Relaxed point defects in O7V2RbTl3 (P3m1)

Each is one defect in a periodic cell, named by the atoms that it adds and removes. Nearby atoms may have rearranged, and its site needn't be the most stable one. Unless it was free, the lattice is the bulk crystal's, which may come from another functional.

N in place of one O atom (NO27Rb4Tl12V8, charge +1), loosely relaxed in r2SCAN:
52
Lattice="-6.0317 0 7.7229 -6.0317 0 -7.7229 0 -10.4472 0" pbc="T T T"
Rb -5.978 -6.776 -7.583
V -6.106 -10.245 -6.31
O -4.816 -0.778 -5.835
O -6.07 -8.723 -5.537
O -7.61 -5.896 -5.481
O -4.43 -5.997 -5.421
Tl -5.972 -3.866 -4.668
Tl -8.625 -1.796 -3.854
Tl -3.304 -1.666 -3.883
Tl -6.181 -7.044 -3.524
O -9.975 -10.213 -2.428
O -9.168 -6.89 -2.422
O -3.274 -6.895 -2.398
O -7.662 -4.499 -2.441
O -4.426 -4.292 -2.418
O -6.922 -9.111 -1.897
V -9.074 -5.276 -1.885
V -3.115 -5.26 -1.907
O -4.347 -10.166 -1.609
O -6.559 -1.368 -1.277
V -5.959 -10.246 -1.083
Tl -9.087 -8.685 -0.703
Tl -6.127 -3.669 -0.712
Tl -2.983 -8.519 -0.46
O -8.992 -5.341 -0.091
O -3.118 -5.282 -0.119
Rb -3.177 -1.893 0.04
Rb -9.117 -1.845 -0.015
Rb -6.117 -6.934 0.209
O -5.998 -9.703 0.676
V -9.035 -5.267 1.739
V -3.082 -5.315 1.716
O -1.584 -0.502 1.781
O -9.019 -3.656 2.205
O -3.307 -3.734 2.237
O -7.405 -1.165 2.197
O -4.33 -6.333 2.255
O -7.713 -6.153 2.328
V -6.082 -0.147 2.254
O -4.72 -1.104 2.363
Tl -2.866 -8.702 3.107
Tl -5.993 -3.442 3.087
Tl -9.235 -8.338 3.17
O -6.193 -9.627 3.743
Tl -5.965 -6.717 4.201
O -6.042 -1.589 5.236
O -7.663 -4.587 5.33
V -5.624 -10.411 5.416
O -4.452 -4.425 5.406
O -6.739 -9.159 6.374
Tl -6.145 -3.406 6.814
N -5.925 -9.974 7.229

N in place of one O atom (NO27Rb4Tl12V8, atomic moments summing to 0.7 μB), loosely relaxed in r2SCAN:
52
Lattice="-6.0317 0 7.7229 -6.0317 0 -7.7229 0 -10.4472 0" pbc="T T T"
Rb -6.037 -6.929 -7.46
V -5.998 -10.421 -5.856
O -5.984 -8.798 -5.367
O -7.655 -6.026 -5.368
O -4.416 -6 -5.374
O -7.427 -0.794 -5.427
O -4.597 -0.785 -5.352
Tl -5.995 -3.481 -4.506
Tl -9.032 -1.755 -3.568
Tl -6.021 -6.942 -3.546
Tl -3.012 -1.74 -3.531
O -7.438 -9.634 -2.33
O -4.63 -9.641 -2.32
O -9.053 -6.844 -2.31
O -3.032 -6.849 -2.304
O -7.639 -4.407 -2.333
O -4.427 -4.405 -2.322
O -6.038 -1.625 -2.319
V -9.046 -5.213 -1.807
V -3.026 -5.223 -1.796
V -6.036 -0.001 -1.801
Tl -8.991 -8.68 -0.755
Tl -3.016 -8.715 -0.767
Tl -6.044 -3.487 -0.777
O -9.038 -5.194 -0.018
O -3.035 -5.207 -0.006
O -6.04 -0.001 -0.011
Rb -6.008 -6.967 0.277
Rb -9.034 -1.753 0.273
Rb -3.072 -1.783 0.255
V -9.044 -5.214 1.826
V -3.017 -5.219 1.837
V -6.027 -0.005 1.833
O -7.66 -6.032 2.346
O -6.018 -8.848 2.362
O -4.401 -6.031 2.367
O -9.032 -3.611 2.366
O -3.013 -3.613 2.367
O -7.416 -0.81 2.368
O -4.636 -0.811 2.361
Tl -9.06 -8.704 3.234
Tl -3.037 -8.647 3.234
Tl -6.053 -3.438 3.222
Tl -6.066 -6.945 4.169
O -7.49 -9.643 5.388
O -7.643 -4.429 5.407
O -4.418 -4.4 5.397
O -6.082 -1.663 5.402
O -4.624 -9.631 5.476
V -6.066 -0.014 5.877
Tl -6.031 -3.502 6.952
N -6.033 -10.445 7.71

N in place of one O atom (NO27Rb4Tl12V8, charge -1), loosely relaxed in r2SCAN:
52
Lattice="-6.0317 0 7.7229 -6.0317 0 -7.7229 0 -10.4472 0" pbc="T T T"
Rb -6.156 -6.951 -7.439
V -6.037 -10.387 -5.879
O -4.491 -5.964 -5.46
O -7.386 -0.83 -5.373
O -6.128 -8.792 -5.318
O -7.777 -6.088 -5.337
O -4.615 -0.692 -5.328
Tl -5.632 -3.149 -4.523
Tl -9.08 -1.828 -3.58
Tl -6.072 -6.754 -3.545
O -4.759 -9.533 -2.365
O -7.56 -9.75 -2.315
O -8.954 -6.863 -2.316
O -3.114 -6.843 -2.318
O -7.571 -4.444 -2.337
O -4.32 -4.308 -2.326
O -5.986 -1.622 -2.3
V -6.087 -10.439 -1.813
V -8.978 -5.24 -1.811
V -3.013 -5.244 -1.761
Tl -3.051 -8.766 -0.803
Tl -9.15 -8.725 -0.812
Tl -5.993 -3.474 -0.797
O -12.018 -10.352 0.033
O -6.056 -10.417 -0.025
O -3.141 -5.305 0.02
O -8.922 -5.24 -0.026
Rb -6.118 -6.99 0.29
Rb -2.935 -1.783 0.266
Rb -8.991 -1.659 0.324
V -5.965 -10.435 1.809
V -9.081 -5.21 1.807
V -3.108 -5.248 1.852
O -5.99 -8.829 2.332
O -9.094 -3.596 2.308
O -3.112 -3.628 2.326
O -4.526 -0.727 2.285
O -7.727 -6.003 2.433
O -4.533 -5.981 2.398
O -7.326 -0.819 2.365
Tl -2.96 -8.754 3.191
Tl -6.018 -3.92 3.243
Tl -9.22 -8.757 3.271
Tl -6.121 -7.374 4.336
Tl -8.536 -1.625 4.352
O -4.706 -9.508 5.339
N -7.523 -9.663 5.411
O -4.352 -4.417 5.407
O -6.103 -1.643 5.465
O -7.542 -4.542 5.564
V -6.083 -10.406 5.935
Tl -5.912 -3.464 6.965

N in place of one O atom (NO27Rb4Tl12V8, charge +3), loosely relaxed in r2SCAN:
52
Lattice="-6.0317 0 7.7229 -6.0317 0 -7.7229 0 -10.4472 0" pbc="T T T"
N -5.714 -10.361 -6.836
O -7.296 -5.456 -5.393
V -6.418 -10.183 -5.05
O -7.199 -8.717 -5.132
O -7.524 -0.969 -5.073
Tl -6.057 -3.417 -4.452
Tl -5.907 -6.771 -3.684
Tl -2.888 -2.154 -3.576
O -5.554 -10.249 -3.375
O -7.292 -4.739 -2.449
O -4.28 -4.448 -2.385
O -10.094 -4.182 -2.442
O -9.135 -6.827 -2.289
O -2.542 -6.7 -2.292
O -8.012 -9.907 -2.095
O -6.888 -1.88 -2.034
V -8.832 -5.206 -1.886
V -6.548 -0.236 -1.942
Tl -3.497 -9.006 -1.766
V -2.826 -5.112 -1.784
O -1.457 -10.368 -1.397
Tl -5.914 -3.685 -0.738
Tl -8.963 -8.385 -0.422
O -5.852 -10.312 -0.332
O -8.783 -5.065 -0.108
O -2.915 -5.121 0.013
Rb -0.498 -7.173 0.223
Rb -8.94 -2.014 0.205
Rb -5.652 -6.974 0.282
Rb -2.873 -1.804 0.263
V -5.999 -0.003 1.539
O -10.7 -0.083 1.628
V -9.006 -5.377 1.684
V -2.861 -5.137 1.848
O -10.263 -6.477 1.966
O -7.424 -0.739 2.012
O -4.74 -0.963 2.139
O -5.943 -8.898 2.242
O -7.548 -6.058 2.252
O -3.925 -6.33 2.398
O -9.317 -3.863 2.378
O -3.343 -3.605 2.385
Tl -5.928 -3.227 2.78
Tl -8.411 -8.405 2.952
Tl -3.612 -8.653 3.602
Tl -3.316 -1.782 4.21
Tl -5.889 -6.27 4.289
O -7.562 -4.105 5.434
O -5.029 -9.002 6.161
O -5.092 -1.419 6.2
V -5.846 -10.407 6.625
Tl -5.763 -3.692 7.061

N in place of one O atom (NO27Rb4Tl12V8, charge +2, atomic moments summing to 0.7 μB), loosely relaxed in r2SCAN:
52
Lattice="-6.0317 0 7.7229 -6.0317 0 -7.7229 0 -10.4472 0" pbc="T T T"
N -5.529 -10.319 -6.878
O -4.393 -6.38 -5.549
O -7.598 -5.808 -5.251
V -6.18 -10.191 -5.054
O -6.915 -8.701 -5.112
O -7.315 -0.942 -5.06
Tl -6.156 -3.548 -4.415
Tl -6.074 -6.841 -3.549
Tl -9.25 -1.729 -3.451
O -5.324 -10.233 -3.358
O -8.959 -6.904 -2.361
O -2.626 -6.662 -2.309
O -7.407 -4.613 -2.26
O -4.293 -4.349 -2.318
O -7.849 -9.903 -2.141
O -6.682 -1.875 -2.078
V -6.376 -0.23 -1.975
V -8.926 -5.277 -1.865
V -2.826 -5.054 -1.811
Tl -3.519 -8.826 -1.529
O -1.445 -10.055 -1.264
Tl -5.885 -3.637 -0.644
Tl -8.963 -8.475 -0.489
O -5.747 -10.358 -0.333
O -9.058 -5.239 -0.077
O -2.766 -5.018 -0.012
Rb -8.976 -2.049 0.074
Rb -0.431 -7.195 0.267
Rb -5.925 -6.929 0.262
Rb -2.789 -1.67 0.28
V -5.988 -0.047 1.533
O -10.51 -0.083 1.622
V -9.134 -5.373 1.751
V -2.949 -5.078 1.824
O -7.329 -0.974 1.955
O -6.167 -8.925 2.162
O -4.617 -0.774 2.183
O -7.689 -6.093 2.291
O -4.363 -5.909 2.251
O -9.331 -3.792 2.339
O -3.053 -3.486 2.368
Tl -5.766 -3.36 2.943
Tl -8.547 -8.453 2.992
Tl -3.481 -8.641 3.408
Tl -8.854 -2.076 4.04
Tl -5.954 -6.503 4.249
O -4.208 -4.386 5.228
O -7.551 -4.123 5.304
O -4.865 -9.188 5.944
O -5.42 -1.515 6.16
V -5.837 -10.395 6.618
Tl -5.847 -3.78 7.034
